Relaxed crystal structures

AgC6O2N2H5S (P21/c), relaxed in r2SCAN+D4:
{"group": "P2_1/c", "cell": {"a": 9.928, "b": 10.678, "c": 6.738, "beta": 100.14}, "sites": [["Ag", "4e", 0.0754, 0.0266, 0.3338], ["C", "4e", 0.1619, 0.7506, 0.9145], ["C", "4e", 0.227, 0.2463, 0.8555], ["C", "4e", 0.2369, 0.6413, 0.39], ["C", "4e", 0.2777, 0.1124, 0.8442], ["C", "4e", 0.3457, 0.6323, 0.8655], ["C", "4e", 0.4187, 0.7409, 0.8464], ["O", "4e", 0.1074, 0.2373, 0.3931], ["O", "4e", 0.3074, 0.1695, 0.3252], ["N", "4e", 0.2167, 0.6382, 0.8998], ["N", "4e", 0.3647, 0.6452, 0.3575], ["H", "4e", 0.058, 0.7448, 0.4428], ["H", "4e", 0.2985, 0.0934, 0.6933], ["H", "4e", 0.3716, 0.0983, 0.953], ["H", "4e", 0.3876, 0.5397, 0.8514], ["H", "4e", 0.4774, 0.2382, 0.6823], ["S", "4e", 0.1519, 0.0027, 0.902]]}

Cd(C4H4N2)(SCN)2 (P21/m), relaxed in r2SCAN+D4:
{"group": "P2_1/m", "cell": {"a": 5.582, "b": 12.443, "c": 6.963, "beta": 104.57}, "sites": [["Cd", "2a", 0, 0, 0], ["C", "2e", 0.0991, 0.25, 0.1147], ["C", "2e", 0.5336, 0.25, 0.3869], ["C", "4f", 0.4157, 0.1553, 0.3137], ["C", "4f", 0.4396, 0.0947, 0.8098], ["N", "4f", 0.1984, 0.1552, 0.1775], ["N", "4f", 0.3506, 0.5992, 0.1042], ["H", "2e", 0.7092, 0.25, 0.497], ["H", "2e", 0.9238, 0.25, 0.0038], ["H", "4f", 0.4961, 0.0778, 0.3626], ["S", "4f", 0.1509, 0.0861, 0.6872]]}

Cd(C4H4N2)(SCN)2 (C2/m), relaxed in r2SCAN+D4:
{"group": "C2/m", "cell": {"a": 11.494, "b": 7.567, "c": 5.852, "beta": 113.09}, "sites": [["Cd", "2a", 0, 0, 0], ["S", "4i", 0.221, 0, 0.4078], ["C", "4i", 0.1639, 0, 0.6216], ["N", "4i", 0.1243, 0, 0.7785], ["N", "4g", 0, 0.3172, 0], ["C", "8j", 0.0583, 0.4084, 0.881], ["H", "8j", 0.1059, 0.3336, 0.7854]]}

Ag(C5H5N)(SCN) (P212121), relaxed in r2SCAN+D4:
{"group": "P2_12_12_1", "cell": {"a": 3.903, "b": 10.903, "c": 17.542}, "sites": [["Ag", "4a", 0.1959, 0.218, 0.2719], ["C", "4a", 0.1078, 0.9095, 0.4471], ["C", "4a", 0.1053, 0.979, 0.3809], ["C", "4a", 0.1195, 0.9223, 0.0098], ["C", "4a", 0.1324, 0.8594, 0.9413], ["C", "4a", 0.2172, 0.4843, 0.8116], ["C", "4a", 0.2474, 0.9597, 0.5128], ["N", "4a", 0.2198, 0.5915, 0.8088], ["N", "4a", 0.2318, 0.093, 0.3778], ["H", "4a", 0.0009, 0.8179, 0.4466], ["H", "4a", -0.0028, 0.9431, 0.3285], ["H", "4a", 0.0073, 0.8805, 0.0599], ["H", "4a", 0.0311, 0.7671, 0.9363], ["H", "4a", 0.2522, 0.9082, 0.5656], ["S", "4a", 0.2123, 0.334, 0.8188]]}

AgC3O3N2H3S (P21/c), relaxed in r2SCAN+D4:
{"group": "P2_1/c", "cell": {"a": 7.167, "b": 5.462, "c": 14.266, "beta": 90.84}, "sites": [["Ag", "2a", 0, 0, 0], ["Ag", "2b", 0.5, 0, 0], ["C", "4e", 0.1544, 0.0502, 0.209], ["C", "4e", 0.2521, 0.5892, 0.7758], ["C", "4e", 0.2866, 0.6882, 0.2329], ["O", "4e", 0.1776, 0.568, 0.9535], ["O", "4e", 0.3546, 0.2387, 0.8817], ["O", "4e", 0.498, 0.6425, 0.9048], ["N", "4e", 0.13, 0.5793, 0.6308], ["N", "4e", 0.21, 0.7012, 0.1471], ["H", "4e", 0.1018, 0.2343, 0.2138], ["H", "4e", 0.2203, 0.5823, 0.0923], ["H", "4e", 0.3586, 0.528, 0.2584], ["S", "4e", 0.3251, -0.0038, 0.3885]]}

Ga2(SO4)(TeO3)(OH)2 (P21/m), relaxed in r2SCAN+D4:
{"group": "P2_1/m", "cell": {"a": 5.007, "b": 9.729, "c": 6.962, "beta": 93.55}, "sites": [["Ga", "4f", 0.2425, 0.0771, 0.4439], ["H", "4f", 0.1649, -0.0379, 0.7758], ["Te", "2e", 0.8103, 0.25, 0.6947], ["S", "2e", 0.464, 0.25, 0.1001], ["O", "2e", 0.0721, 0.25, 0.4952], ["O", "2e", 0.389, 0.25, 0.8929], ["O", "2e", 0.7535, 0.25, 0.1369], ["O", "4f", 0.0666, 0.0176, 0.6799], ["O", "4f", 0.3447, 0.1246, 0.1865], ["O", "4f", 0.404, 0.6103, 0.4326]]}

ZnSb4(NH3)6S7 (P-1), relaxed in r2SCAN+D4:
{"group": "P-1", "cell": {"a": 7.179, "b": 11.709, "c": 12.464, "alpha": 104.54, "beta": 89.77, "gamma": 99.77}, "sites": [["Zn", "2i", 0.17, 0.2455, 0.3394], ["Sb", "2i", 0.1876, 0.217, 0.8142], ["Sb", "2i", 0.2618, 0.524, 1.0019], ["Sb", "2i", 0.2839, 0.7016, 0.2872], ["Sb", "2i", 0.3772, 0.8848, 0.0619], ["N", "2i", -0.0058, 0.3746, 0.3131], ["N", "2i", 0.0877, 0.8637, 0.6252], ["N", "2i", 0.1356, 0.1499, 0.1628], ["N", "2i", 0.2101, 0.3474, 0.5107], ["N", "2i", 0.3486, 0.1227, 0.3705], ["N", "2i", 0.4272, 0.3596, 0.308], ["H", "2i", 0.0655, 0.1947, 0.1206], ["H", "2i", 0.0482, 0.6276, 0.7654], ["H", "2i", 0.0667, 0.933, 0.5941], ["H", "2i", 0.067, 0.4589, 0.3467], ["H", "2i", 0.1233, 0.3099, 0.5621], ["H", "2i", 0.1232, 0.6343, 0.6419], ["H", "2i", 0.0613, 0.0651, 0.1466], ["H", "2i", 0.1598, 0.8118, 0.5671], ["H", "2i", 0.1768, 0.8991, 0.6931], ["H", "2i", 0.1865, 0.4324, 0.5203], ["H", "2i", 0.2624, 0.1468, 0.1267], ["H", "2i", 0.276, 0.0407, 0.3729], ["H", "2i", 0.3457, 0.3545, 0.5394], ["H", "2i", 0.416, 0.4479, 0.3328], ["H", "2i", 0.4459, 0.1061, 0.3117], ["H", "2i", 0.4234, 0.1573, 0.4441], ["H", "2i", 0.4681, 0.6511, 0.6427], ["H", "2i", 0.4715, 0.3435, 0.2287], ["S", "2i", 0.0324, 0.6473, 0.9798], ["S", "2i", 0.0578, 0.8423, 0.3466], ["S", "2i", 0.2806, 0.4241, 0.8008], ["S", "2i", 0.3049, 0.64, 0.4516], ["S", "2i", 0.3445, 0.9496, 0.8866], ["S", "2i", 0.4362, 0.1341, 0.6913], ["S", "2i", 0.4679, 0.2836, 0.0159]]}
